Relaxed structures from a DFT study of interstitial H in amorphous In-Ga-Zn oxide (In:Ga:Zn = 10:1:1)

They can include metastable forms and reference structures, such as a clean host or a free molecule. Learned potentials proposed many of the starting structures, and made any amorphous part.

A periodic cell (Ga6HIn60O105Zn6, charge -1), relaxed in HSE06:
178
Lattice="13.2396 0 0 0 13.2396 0 0 0 13.2396" pbc="T T T"
O 9.768 10.275 0.04
O 4.983 7.825 0.377
In 6.213 9.673 0.422
Zn 9.121 12.095 0.425
O 1.003 3.395 0.492
In 8.431 3.595 0.506
In 0.839 7.902 0.529
O 9.401 1.723 0.577
In 2.116 11.378 0.567
O 7.055 11.688 0.566
O 11.466 12.599 0.655
O 6.013 1.008 0.79
O 8.003 5.783 0.843
O 3.487 2.797 1.115
In 6.031 6.052 1.056
O 2.511 6.686 1.067
O 1.624 0.361 1.194
In 11.105 5.573 1.242
O 3.898 12.142 1.22
O 6.433 3.749 1.444
In 9.403 8.541 1.368
O 2.281 9.395 1.415
O 0.254 11.07 1.509
In 3.229 4.816 1.683
O 12.019 1.743 1.791
O 7.444 8.685 1.76
In 12.994 13.08 2.081
In 7.115 13.201 2.227
O 9.599 3.992 2.274
In 3.824 8.132 2.336
O 5.078 9.937 2.257
In 0.15 3.274 2.352
O 9.117 12.595 2.413
In 3.073 1.377 2.539
O 0.014 7.826 2.501
In 9.898 1.82 2.581
O 10.195 6.891 2.641
O 10.592 9.726 2.586
O 4.771 5.98 2.737
Ga 4.321 11.545 2.937
O 12.215 4.83 2.951
In 1.058 9.724 3.121
O 7.798 1.758 3.209
Ga 6.447 3.025 3.156
O 1.807 4.748 3.198
In 8.772 5.502 3.459
Zn 6.612 9.188 3.451
O 1.381 2.113 3.594
O 5.88 12.323 3.633
O 4.885 2.231 3.673
In 11.517 8.218 3.717
In 9.682 11.111 3.797
O 3.453 13.14 3.818
In 0.91 6.517 3.946
O 2.841 10.724 3.91
O 2.326 8.059 4.026
O 0.201 12.786 4.093
O 7.675 7.096 4.163
O 5.026 8.245 4.228
O 10.748 1.235 4.339
O 6.989 4.401 4.33
O 12.873 9.724 4.557
O 7.926 10.137 4.567
In 5.704 6.29 4.712
In 5.282 0.684 5.011
In 1.769 3.633 5.048
O 12.296 6.739 5.032
In 12.723 1.16 5.21
In 11.639 4.778 5.179
In 2.073 12.368 5.187
O 9.594 4.736 5.277
O 12.924 3.213 5.436
In 3.542 9.293 5.36
O 10.377 8.686 5.481
O 7.245 0.142 5.737
In 9.578 0.419 5.763
O 1.38 5.556 5.824
In 8.378 8.137 5.854
O 4.393 5.189 5.991
In 11.551 10.411 6.014
In 7.959 3.682 6.153
In 7.148 11.319 6.184
O 5.205 10.4 6.288
O 3.849 0.041 6.412
O 2.861 2.72 6.447
O 6.489 7.162 6.531
O 0.932 0.281 6.62
O 6.228 2.442 6.558
O 2.455 10.786 6.623
Zn 11.554 7.5 6.815
O 11.527 0.578 6.922
O 9.057 2.065 6.965
In 2.901 6.24 6.973
O 8.986 12.147 6.997
O 3.681 8.084 7.09
In 4.63 3.514 7.244
O 7.682 9.59 7.271
O 11.597 5.517 7.44
O 12.588 9.144 7.402
H 9.636 11.608 7.521
O 9.574 7.443 7.67
In 5.646 8.79 7.675
In 4.227 11.666 7.731
In 7.317 0.902 7.835
In 2.514 1.114 7.825
Zn 1.224 9.947 7.821
O 7.85 4.734 7.988
Zn 6.502 6.103 8.133
Ga 12.891 13.159 8.091
O 6.322 12.292 8.166
In 10.593 1.916 8.54
In 9.716 5.54 8.545
O 10.475 10.741 8.473
In 13.125 4.79 8.607
O 12.649 2.812 8.747
O 0.142 11.426 8.716
O 1.865 5.603 8.752
In 8.956 9.121 8.848
O 3.596 2.579 8.918
O 5.054 4.919 8.883
O 6.929 7.846 9.125
O 4.847 10.136 9.204
O 3.571 12.998 9.177
O 8.927 0.619 9.329
O 0.974 0.683 9.275
O 2.063 9.201 9.391
O 6.52 1.988 9.467
O 9.96 3.629 9.53
In 12.086 9.708 9.471
O 11.674 0.385 9.565
O 12.87 7.788 9.946
In 6.344 11.319 10.088
In 10.163 12.189 10.07
In 6.525 3.925 10.223
In 3.179 4.224 10.177
In 1.632 7.362 10.205
O 8.306 10.732 10.236
In 4.617 1.208 10.256
Ga 13.193 1.924 10.361
O 10.324 8.798 10.456
O 12.519 5.093 10.607
O 10.069 6.045 10.573
In 0.653 12.223 10.663
O 4.187 7.591 10.882
In 3.416 9.724 10.918
O 1.485 3.011 11.007
In 6.157 7.55 10.972
In 7.972 1.095 11.148
Ga 10.861 4.218 11.051
O 12.005 11.203 11.088
O 6.222 13.132 11.123
O 4.753 3.259 11.23
O 7.031 5.676 11.159
O 2.3 5.671 11.44
O 11.778 2.617 11.537
In 11.63 7.341 11.547
Zn 9.018 9.601 11.684
O 2.13 11.265 11.749
O 0.241 0.664 11.879
O 5.173 10.568 11.939
O 9.528 13.099 11.909
O 7.414 2.9 11.988
O 2.159 8.232 12.104
O 3.788 0.895 12.178
In 0.583 4.621 12.165
In 8.724 6.324 12.173
O 7.589 8.353 12.191
Ga 3.505 6.87 12.593
In 1.919 1.678 12.776
O 10.121 4.545 12.765
O 12.578 8.863 12.754
In 11.226 1.144 12.876
In 5.237 12.63 12.945
In 5.248 2.759 13.189
O 4.464 5.22 13.18
O 12.769 6.114 13.193
O 10.253 7.292 13.182
In 11.861 10.684 13.208
